Relaxed structures: P-3m1 Ag2F(01-11) on I4/mmm Bi2O2Se(101)

4 cells of Ag2F(01-11) on 3 of Bi2O2Se(101), with [11-2-3] along [1-1-1]; the film is strained by +4.6% and −4.0% in the plane and −0.5% along its normal. The learned potential PET-MAD placed the film on the substrate, for up to three pairs of terminations. DFT then relaxed up to 6 Å on each side of the interface, with the rest of the substrate held and the rest of the film rigid, and the same atoms of each slab alone.

The interface (40 Ag, 36 Bi, 20 F, 36 O and 18 Se atoms), relaxed in r2SCAN+rVV10:
150
Lattice="1.9422 6.4131 0 -9.7112 6.4131 0 0 0 46.08" pbc="T T F"
Bi -0.015 1.358 6.789
Bi -5.842 7.771 6.789
Bi -1.958 7.771 6.789
O -1.944 2.594 6.965
O -7.77 9.007 6.965
O -3.886 9.007 6.965
Se -7.763 5.837 7.889
Se -3.879 5.837 7.889
Se 0.006 5.837 7.889
O -0.001 2.232 8.768
O -5.827 8.645 8.768
O -1.943 8.645 8.768
Bi -1.945 3.426 8.977
Bi -7.772 9.839 8.977
Bi -3.887 9.839 8.977
Bi -0.001 0.46 10.363
Bi -5.828 6.873 10.363
Bi -1.943 6.873 10.363
O -1.942 1.754 10.648
O -7.769 8.167 10.648
O -3.884 8.167 10.648
Se -3.884 4.706 11.569
Se 0 4.706 11.569
Se -5.827 11.119 11.569
O 0 1.205 12.495
O -5.827 7.618 12.495
O -1.942 7.618 12.495
Bi -1.942 2.407 12.877
Bi -7.769 8.82 12.877
Bi -3.885 8.82 12.877
Bi -5.827 5.828 13.964
Bi -1.942 5.828 13.964
Bi -7.769 12.241 13.964
O -7.769 7.03 14.346
O -3.885 7.03 14.346
O 0 7.03 14.346
Se -3.885 3.529 15.271
Se 0 3.529 15.271
Se -5.827 9.942 15.271
O 0 0.029 16.197
O -5.827 6.442 16.197
O -1.942 6.442 16.197
Bi -7.769 7.644 16.579
Bi -3.884 7.644 16.579
Bi 0 7.644 16.579
Bi -5.827 4.652 17.666
Bi -1.942 4.652 17.666
Bi -7.769 11.065 17.666
O -7.769 5.854 18.048
O -3.884 5.854 18.048
O 0 5.854 18.048
Se 0 2.353 18.973
Se -5.827 8.766 18.973
Se -1.942 8.766 18.973
O -5.827 5.265 19.899
O -1.942 5.265 19.899
O -7.769 11.678 19.899
Bi -7.769 6.467 20.281
Bi -3.885 6.467 20.281
Bi 0 6.467 20.281
Bi -1.942 3.475 21.368
Bi -7.769 9.888 21.368
Bi -3.885 9.888 21.368
O -3.884 4.677 21.75
O 0 4.677 21.75
O -5.827 11.09 21.75
Se -0.001 1.145 22.614
Se -5.815 7.585 22.656
Se -1.956 7.59 22.66
O -5.817 4.135 23.608
O -1.973 4.152 23.586
O -7.752 10.584 23.554
Bi -7.83 5.389 23.877
Bi -3.875 5.373 23.856
Bi 0.05 5.39 23.852
Bi -1.935 2.431 25.239
Bi -3.896 8.865 25.222
O 0.011 3.614 25.341
O -3.907 3.624 25.431
Bi -7.757 8.812 25.386
O -5.833 10.073 25.496
Se -9.668 6.473 26.29
Se -1.956 6.715 26.637
Se -5.9 6.666 26.782
O -1.908 3.33 27.227
Bi 0.04 4.643 27.349
O -3.868 9.635 27.296
O -7.931 9.604 27.371
Bi -3.874 4.332 27.532
Bi -5.711 11.024 27.529
Ag -1.422 6.956 29.388
F -3.683 2.988 29.462
Ag -6.342 7.295 29.502
F -6.052 4.706 29.644
F -8.508 6.147 29.614
Ag -8.765 8.835 29.633
Ag -3.951 8.606 29.688
F -1.185 1.419 29.76
Ag -1.498 4.01 29.881
Ag 0.964 5.403 30.047
Ag -3.875 5.855 29.976
Ag -6.363 10.055 30.155
Ag -8.148 7.202 31.981
Ag -0.91 2.333 32.082
Ag -3.329 3.969 32.095
Ag -5.73 5.564 32.077
F -1.131 7.85 32.072
F -3.563 9.484 32.119
Ag -0.9 5.305 32.21
F 1.326 6.25 32.217
Ag -5.681 8.357 32.172
F -5.998 11.146 32.188
Ag -3.244 6.955 32.279
Ag -8.199 10.015 32.251
Ag -0.336 0.669 34.42
Ag -2.764 2.272 34.42
Ag -5.192 3.876 34.42
Ag -7.62 5.479 34.42
F -0.542 6.098 34.488
F -2.97 7.701 34.488
F -5.398 9.304 34.488
F -7.825 10.908 34.488
Ag -0.257 3.51 34.552
Ag -2.685 5.114 34.552
Ag -5.113 6.717 34.552
Ag -7.541 8.32 34.552
Ag -0.227 6.898 36.748
Ag -2.655 8.501 36.748
Ag -5.083 10.105 36.748
Ag -7.511 11.708 36.748
F 0.076 4.258 36.796
F -2.352 5.861 36.796
F -4.78 7.465 36.796
F -7.208 9.068 36.796
Ag 0.306 1.787 36.899
Ag -2.122 3.39 36.899
Ag -4.55 4.993 36.899
Ag -6.978 6.597 36.899
Ag 0.384 5.183 39.091
Ag -2.044 6.786 39.091
Ag -4.472 8.39 39.091
Ag -6.899 9.993 39.091
Ag -1.493 1.674 39.19
Ag -3.921 3.277 39.19
Ag -6.348 4.88 39.19
Ag -8.776 6.484 39.19
F 0.675 2.614 39.32
F -1.753 4.218 39.32
F -4.181 5.821 39.32
F -6.609 7.424 39.32

The strained slab of P-3m1 Ag2F(01-11) alone (40 Ag and 20 F atoms), relaxed in r2SCAN+rVV10:
60
Lattice="1.9422 6.4131 0 -9.7112 6.4131 0 0 0 23.04" pbc="T T F"
F -1.268 1.532 6.756
F -3.697 3.135 6.755
Ag -1.515 4.094 6.801
F -6.124 4.738 6.755
Ag -3.942 5.697 6.801
F -8.552 6.341 6.755
Ag -6.37 7.301 6.801
Ag -8.798 8.904 6.801
Ag 0.963 5.381 6.923
Ag -1.464 6.984 6.923
Ag -3.892 8.587 6.923
Ag -6.32 10.191 6.923
Ag -0.908 2.364 9.097
Ag -3.336 3.968 9.097
Ag -5.763 5.571 9.097
Ag -8.191 7.174 9.097
Ag -0.875 5.262 9.238
F 1.277 6.27 9.228
Ag -3.302 6.866 9.238
F -1.151 7.873 9.228
Ag -5.73 8.469 9.238
F -3.579 9.476 9.228
Ag -8.158 10.072 9.238
F -6.006 11.08 9.228
Ag -0.344 0.653 11.452
Ag -2.771 2.257 11.452
Ag -5.199 3.86 11.452
Ag -7.627 5.463 11.452
F -0.549 6.082 11.52
F -2.977 7.685 11.52
F -5.405 9.289 11.52
F -7.833 10.892 11.52
Ag -0.265 3.495 11.584
Ag -2.692 5.098 11.584
Ag -5.12 6.701 11.584
Ag -7.548 8.305 11.584
F 0.069 4.242 13.828
F -2.359 5.846 13.828
Ag -0.235 6.882 13.78
F -4.787 7.449 13.828
Ag -2.663 8.486 13.78
F -7.215 9.052 13.828
Ag -5.09 10.089 13.78
Ag -7.518 11.692 13.78
Ag 0.298 1.771 13.931
Ag -2.129 3.374 13.931
Ag -4.557 4.978 13.931
Ag -6.985 6.581 13.931
Ag 0.377 5.167 16.123
Ag -2.051 6.771 16.123
Ag -4.479 8.374 16.123
Ag -6.907 9.977 16.123
Ag -1.5 1.658 16.222
Ag -3.928 3.261 16.222
Ag -6.356 4.865 16.222
Ag -8.784 6.468 16.222
F 0.668 2.599 16.352
F -1.76 4.202 16.352
F -4.188 5.805 16.352
F -6.616 7.409 16.352
